Relaxed structures: Pm-3m ZrRh3(111) on Pm-3m ScRh3(111)

1 cell of ZrRh3(111) on 1 of ScRh3(111), with [01-1] along [10-1]; the film is strained by −0.8% and −0.8% in the plane and +0.6% along its normal. The learned potential PET-MAD placed the film on the substrate, for up to three pairs of terminations. DFT then relaxed up to 6 Å on each side of the interface, with the rest of the substrate held and the rest of the film rigid, and the same atoms of each slab alone.

The interface (36 Rh, 6 Sc and 6 Zr atoms), relaxed in r2SCAN+rVV10:
48
Lattice="5.5025 0 0 -2.7513 4.7653 0 0 0 38.4" pbc="T T F"
Sc 2.754 1.59 6.829
Rh 0.002 1.598 6.915
Rh -1.369 3.971 6.912
Rh 1.371 3.97 6.912
Rh 1.388 0.804 9.071
Rh 4.114 0.802 9.073
Sc -0.002 3.181 9.107
Rh 2.75 3.162 9.072
Sc 0 0 11.314
Rh 2.751 0 11.314
Rh -1.376 2.383 11.314
Rh 1.376 2.383 11.314
Rh 0.001 1.587 13.558
Sc 2.75 1.589 13.553
Rh -1.372 3.968 13.561
Rh 1.376 3.969 13.558
Rh 1.37 0.791 15.802
Rh 4.124 0.792 15.8
Sc -0.002 3.174 15.794
Rh 2.749 3.179 15.802
Rh 1.368 2.382 18.037
Rh 4.126 2.381 18.035
Rh -0.003 4.76 18.035
Sc 2.747 4.765 18.05
Rh -0.002 1.583 20.292
Zr 2.748 1.584 20.302
Rh -1.379 3.967 20.291
Rh 1.374 3.967 20.292
Rh 1.373 0.786 22.559
Rh 4.124 0.789 22.56
Zr 0 3.171 22.557
Rh 2.751 3.173 22.559
Rh 1.378 2.374 24.832
Rh 4.128 2.374 24.831
Rh 0.002 4.757 24.831
Zr 2.751 4.758 24.836
Rh 0.004 1.579 27.101
Zr 2.755 1.579 27.101
Rh -1.371 3.961 27.1
Rh 1.379 3.961 27.1
Rh 1.375 0.782 29.367
Rh 4.134 0.782 29.368
Zr 0 3.166 29.366
Rh 2.753 3.172 29.369
Rh -1.365 2.381 31.585
Rh 1.369 2.38 31.582
Rh 0.003 4.749 31.585
Zr -2.747 4.759 31.563

The strained slab of Pm-3m ZrRh3(111) alone (18 Rh and 6 Zr atoms), relaxed in r2SCAN+rVV10:
24
Lattice="5.5025 0 0 -2.7513 4.7653 0 0 0 25.6" pbc="T T F"
Rh -0.008 1.587 7.179
Zr 2.748 1.58 7.213
Rh -1.379 3.96 7.162
Rh 1.359 3.959 7.179
Rh 1.375 0.789 9.391
Rh 4.113 0.789 9.399
Zr -0.011 3.17 9.393
Rh 2.744 3.16 9.392
Rh 1.365 2.376 11.658
Rh 4.117 2.375 11.658
Rh -0.01 4.758 11.658
Zr 2.739 4.76 11.691
Rh -0.004 1.578 13.933
Zr 2.747 1.578 13.932
Rh -1.379 3.961 13.931
Rh 1.371 3.96 13.932
Rh 1.367 0.781 16.199
Rh 4.126 0.781 16.2
Zr -0.008 3.165 16.198
Rh 2.745 3.171 16.2
Rh -1.373 2.38 18.417
Rh 1.361 2.379 18.413
Rh -0.005 4.748 18.417
Zr 2.748 4.758 18.394
